Relaxed crystal structures

K2Pd2Se (I4/mmm), relaxed in r2SCAN:
{"group": "I4/mmm", "cell": {"a": 4.937, "c": 10.633}, "sites": [["Se", "2a", 0, 0, 0], ["Pd", "4c", 0, 0.5, 0], ["K", "4e", 0, 0, 0.3086]]}

K4Pd3Se2 (P-3m1), relaxed in r2SCAN:
{"group": "P-3m1", "cell": {"a": 5.836, "c": 8.038}, "sites": [["Pd", "3e", 0.5, 0, 0], ["Se", "2d", "1/3", "2/3", 0.2409], ["K", "2d", "1/3", "2/3", 0.6531], ["K", "2c", 0, 0, 0.2004]]}

Li2Pd2Se (Pn-3m), relaxed in r2SCAN:
{"group": "Pn-3m", "origin": 2, "cell": {"a": 5.64}, "sites": [["Se", "2a", 0.25, 0.25, 0.25], ["Pd", "4b", 0, 0, 0], ["Li", "4c", 0.5, 0.5, 0.5]]}

SrPd3Se4 (Pm-3n), relaxed in r2SCAN:
{"group": "Pm-3n", "cell": {"a": 7.07}, "sites": [["Sr", "2a", 0, 0, 0], ["Pd", "6c", 0.25, 0, 0.5], ["Se", "8e", 0.25, 0.25, 0.25]]}

CsPdSe (P21/c), relaxed in r2SCANh:
{"group": "P2_1/c", "cell": {"a": 7.236, "b": 7.985, "c": 8.174, "beta": 127.24}, "sites": [["Pd", "4e", 0.0222, 0.1113, 0.8969], ["Se", "4e", 0.1079, 0.176, 0.2348], ["Cs", "4e", 0.3611, 0.5576, 0.199]]}
